Relaxed crystal structures

Pt9Zn2Sb (P4/mmm), relaxed in r2SCAN:
{"group": "P4/mmm", "cell": {"a": 3.933, "c": 11.911}, "sites": [["Pt", "1a", 0, 0, 0], ["Pt", "2e", 0, 0.5, 0.5], ["Pt", "2g", 0, 0, 0.3384], ["Pt", "4i", 0, 0.5, 0.1772], ["Zn", "2h", 0.5, 0.5, 0.3411], ["Sb", "1c", 0.5, 0.5, 0]]}

Pt9Zn2Sb (P4/mmm), relaxed in LDA:
{"group": "P4/mmm", "cell": {"a": 3.887, "c": 11.766}, "sites": [["Pt", "1a", 0, 0, 0], ["Pt", "2e", 0, 0.5, 0.5], ["Pt", "2g", 0, 0, 0.3383], ["Pt", "4i", 0, 0.5, 0.1774], ["Zn", "2h", 0.5, 0.5, 0.3414], ["Sb", "1c", 0.5, 0.5, 0]]}

Pt45Zn10Sb5N (P4/m), no spin, relaxed in r2SCAN:
{"group": "P4/m", "cell": {"a": 8.846, "c": 11.92}, "sites": [["Pt", "1a", 0, 0, 0], ["Pt", "4j", 0.3994, 0.7979, 0], ["Pt", "2f", 0, 0.5, 0.5], ["Pt", "4k", 0.2072, 0.8945, 0.5], ["Pt", "4k", 0.4016, 0.3024, 0.5], ["Pt", "2g", 0, 0, 0.33], ["Pt", "8l", 0.4008, 0.798, 0.3368], ["Pt", "4i", 0, 0.5, 0.1742], ["Pt", "8l", 0.2008, 0.8986, 0.174], ["Pt", "8l", 0.4013, 0.3004, 0.1756], ["Zn", "2h", 0.5, 0.5, 0.3397], ["Zn", "8l", 0.3077, 0.1011, 0.338], ["Sb", "1c", 0.5, 0.5, 0], ["Sb", "4j", 0.3007, 0.1, 0], ["N", "1b", 0, 0, 0.5]]}

Pt17Zn4Sb2Cl (P4mm), no spin, relaxed in r2SCAN:
{"group": "P4mm", "cell": {"a": 5.587, "c": 11.966}, "sites": [["Pt", "1a", 0, 0, 0], ["Pt", "1b", 0.5, 0.5, -0.0081], ["Sb", "2c", 0.5, 0, 0.0036], ["Pt", "4d", 0.2494, 0.2494, 0.1752], ["Cl", "1a", 0, 0, 0.3815], ["Pt", "1b", 0.5, 0.5, 0.3381], ["Zn", "2c", 0.5, 0, 0.3319], ["Pt", "4d", 0.2528, 0.2528, 0.5056], ["Pt", "1a", 0, 0, 0.6666], ["Pt", "1b", 0.5, 0.5, 0.6618], ["Zn", "2c", 0.5, 0, 0.6653], ["Pt", "4d", 0.2501, 0.2501, 0.8241]]}

Pt17Zn4Sb2S (P4mm), no spin, relaxed in r2SCAN:
{"group": "P4mm", "cell": {"a": 5.565, "c": 12.022}, "sites": [["Pt", "1a", 0, 0, 0], ["Pt", "1b", 0.5, 0.5, -0.0115], ["Sb", "2c", 0.5, 0, -0.0039], ["Pt", "4d", 0.2491, 0.2491, 0.172], ["S", "1a", 0, 0, 0.3899], ["Pt", "1b", 0.5, 0.5, 0.3317], ["Zn", "2c", 0.5, 0, 0.3266], ["Pt", "4d", 0.252, 0.252, 0.4967], ["Pt", "1a", 0, 0, 0.662], ["Pt", "1b", 0.5, 0.5, 0.6579], ["Zn", "2c", 0.5, 0, 0.6597], ["Pt", "4d", 0.2492, 0.2492, 0.8208]]}
